Relaxed structures: P4/nmm BiOBr(001) on P-31m BaSb2O6(10-12)

4 cells of BiOBr(001) on 1 of BaSb2O6(10-12), with [110] along [1-210]; the film is strained by −2.2% and −4.3% in the plane and +5.0% along its normal. The learned potential PET-MAD placed the film on the substrate, for up to three pairs of terminations. DFT then relaxed up to 6 Å on each side of the interface, with the rest of the substrate held and the rest of the film rigid, and the same atoms of each slab alone.

The interface (8 Ba, 24 Bi, 24 Br, 72 O and 16 Sb atoms), relaxed in r2SCAN+rVV10:
144
Lattice="5.3134 0 0 0 10.8561 0 0 0 57.6" pbc="T T F"
O 3.589 7.866 6.755
O 2.026 0.107 6.989
Sb 2.525 9.164 7.539
O 4.271 1.929 7.782
Ba 2.63 5.605 8.034
O 1.196 8.096 8.305
O 1.647 2.902 8.352
Sb 2.659 1.177 8.617
O 3.315 10.125 9.047
O 4.701 4.423 9.31
Sb 5.296 2.485 9.388
O 1.019 0.794 9.691
O 3.656 1.75 10.275
O 1.655 5.806 10.344
Ba 0.086 9.241 10.393
O 4.281 6.736 10.873
Sb 5.306 5.031 11.135
O 0.608 3.155 11.197
O 2.041 8.22 11.846
Sb 2.66 6.333 11.981
O 3.678 4.64 12.23
Ba 2.657 2.208 12.783
O 1.021 5.542 12.795
O 4.292 9.729 12.771
O 1.636 10.632 13.335
Sb 2.657 8.936 13.596
O 3.271 7.041 13.733
O 4.699 1.275 14.273
Sb 0 10.236 14.41
O 1.021 8.541 14.671
O 1.636 2.774 15.211
Ba 0 6.109 15.223
O 3.678 9.443 15.235
O 4.292 3.677 15.776
Sb 0 1.981 16.037
O 0.615 0.086 16.173
O 2.042 5.176 16.714
Sb 2.657 3.281 16.851
O 3.678 1.585 17.111
O 1.021 2.488 17.676
O 4.292 6.675 17.652
Ba 2.657 10.01 17.664
O 1.636 7.578 18.217
Sb 2.657 5.882 18.478
O 3.271 3.987 18.614
O 4.699 9.077 19.155
Sb 0 7.182 19.291
O 1.021 5.486 19.552
Ba 0 3.054 20.105
O 3.678 6.389 20.117
O 1.636 10.576 20.093
O 4.279 0.618 20.643
Sb 5.307 9.791 20.901
O 0.606 7.902 21.037
Sb 2.66 0.231 21.742
O 2.065 2.107 21.678
O 3.69 9.391 22.01
Ba 2.547 6.938 22.518
O 1.002 10.321 22.527
O 4.355 3.45 22.59
O 1.679 4.458 23.171
Sb 2.704 2.77 23.476
O 3.267 0.835 23.564
O 4.641 5.918 23.759
Sb 0.03 4.063 24.22
O 1.049 2.365 24.519
O 1.216 8.109 24.499
Ba 0.016 10.559 24.853
O 3.74 3.316 25.083
Sb 0.001 6.934 25.284
O 0.658 5.178 25.829
O 4.003 8.032 25.985
Br 1.014 2.519 27.915
Br 3.673 10.727 27.869
Br 3.636 5.238 27.974
Br 1.129 7.98 27.967
Bi 3.687 2.557 29.549
Bi 1.033 5.231 29.526
Bi 3.712 7.952 29.511
Bi 1.035 10.717 29.613
O 2.347 3.901 30.84
O 5.009 3.893 30.843
O 2.373 6.618 30.809
O 5.029 6.614 30.831
O 2.384 9.328 30.825
O 5.032 9.336 30.844
O 2.36 1.184 30.859
O 5.011 1.187 30.854
Bi 1.028 2.556 32.148
Bi 3.69 5.27 32.112
Bi 1.047 7.963 32.106
Bi 3.694 10.67 32.144
Br 3.693 2.543 33.754
Br 1.036 5.257 33.754
Br 3.693 7.971 33.754
Br 1.036 10.685 33.754
Br 1.033 2.547 36.463
Br 3.69 5.261 36.463
Br 1.033 7.975 36.463
Br 3.69 10.689 36.463
Bi 3.689 2.548 38.09
Bi 1.032 5.262 38.09
Bi 3.689 7.976 38.09
Bi 1.032 10.69 38.09
O 2.362 1.188 39.385
O 5.016 1.19 39.387
O 2.36 3.904 39.387
O 5.019 3.902 39.385
O 2.362 6.616 39.385
O 5.016 6.618 39.387
O 2.36 9.332 39.387
O 5.019 9.33 39.385
Bi 1.037 2.546 40.682
Bi 3.694 5.261 40.682
Bi 1.037 7.975 40.682
Bi 3.694 10.689 40.682
Br 3.693 2.543 42.309
Br 1.036 5.257 42.309
Br 3.693 7.971 42.309
Br 1.036 10.685 42.309
Br 1.033 2.547 45.018
Br 3.69 5.261 45.018
Br 1.033 7.975 45.018
Br 3.69 10.689 45.018
Bi 3.687 2.55 46.638
Bi 1.031 5.264 46.638
Bi 3.687 7.978 46.638
Bi 1.031 10.692 46.638
O 2.359 1.189 47.931
O 5.015 1.191 47.932
O 2.359 3.905 47.932
O 5.016 3.903 47.931
O 2.359 6.617 47.931
O 5.015 6.619 47.932
O 2.359 9.333 47.932
O 5.016 9.331 47.931
Bi 1.032 2.547 49.224
Bi 3.689 5.261 49.224
Bi 1.032 7.975 49.224
Bi 3.689 10.69 49.224
Br 3.689 2.546 50.881
Br 1.032 5.26 50.881
Br 3.689 7.974 50.881
Br 1.032 10.688 50.881

The strained slab of P4/nmm BiOBr(001) alone (24 Bi, 24 Br and 24 O atoms), relaxed in r2SCAN+rVV10:
72
Lattice="5.3134 0 0 0 10.8561 0 0 0 36" pbc="T T F"
Br 1.017 2.552 6.512
Br 3.674 5.266 6.512
Br 1.017 7.98 6.512
Br 3.674 10.694 6.512
Bi 3.673 2.552 8.16
Bi 1.016 5.266 8.16
Bi 3.673 7.98 8.16
Bi 1.016 10.694 8.16
O 2.345 1.195 9.448
O 5.001 1.195 9.448
O 2.345 3.909 9.448
O 5.001 3.909 9.448
O 2.345 6.623 9.448
O 5.001 6.623 9.448
O 2.345 9.337 9.448
O 5.001 9.337 9.448
Bi 1.016 2.552 10.736
Bi 3.673 5.266 10.736
Bi 1.016 7.98 10.736
Bi 3.673 10.694 10.736
Br 3.673 2.551 12.364
Br 1.016 5.265 12.364
Br 3.673 7.979 12.364
Br 1.016 10.694 12.364
Br 1.014 2.555 15.073
Br 3.671 5.269 15.073
Br 1.014 7.983 15.073
Br 3.671 10.697 15.073
Bi 3.669 2.556 16.701
Bi 1.013 5.27 16.701
Bi 3.669 7.984 16.701
Bi 1.013 10.698 16.701
O 2.342 1.196 17.996
O 4.997 1.198 17.997
O 2.34 3.912 17.997
O 4.999 3.91 17.996
O 2.342 6.624 17.996
O 4.997 6.626 17.997
O 2.34 9.34 17.997
O 4.999 9.338 17.996
Bi 1.018 2.554 19.292
Bi 3.674 5.269 19.292
Bi 1.018 7.983 19.292
Bi 3.674 10.697 19.292
Br 3.673 2.551 20.919
Br 1.016 5.265 20.919
Br 3.673 7.979 20.919
Br 1.016 10.694 20.919
Br 1.014 2.555 23.628
Br 3.671 5.269 23.628
Br 1.014 7.983 23.628
Br 3.671 10.697 23.628
Bi 3.668 2.558 25.249
Bi 1.011 5.272 25.249
Bi 3.668 7.986 25.249
Bi 1.011 10.7 25.249
O 2.339 1.197 26.542
O 4.996 1.199 26.543
O 2.339 3.913 26.543
O 4.996 3.911 26.542
O 2.339 6.625 26.542
O 4.996 6.627 26.543
O 2.339 9.341 26.543
O 4.996 9.339 26.542
Bi 1.013 2.555 27.834
Bi 3.67 5.269 27.834
Bi 1.013 7.983 27.834
Bi 3.67 10.697 27.834
Br 3.669 2.554 29.492
Br 1.012 5.268 29.492
Br 3.669 7.982 29.492
Br 1.012 10.696 29.492
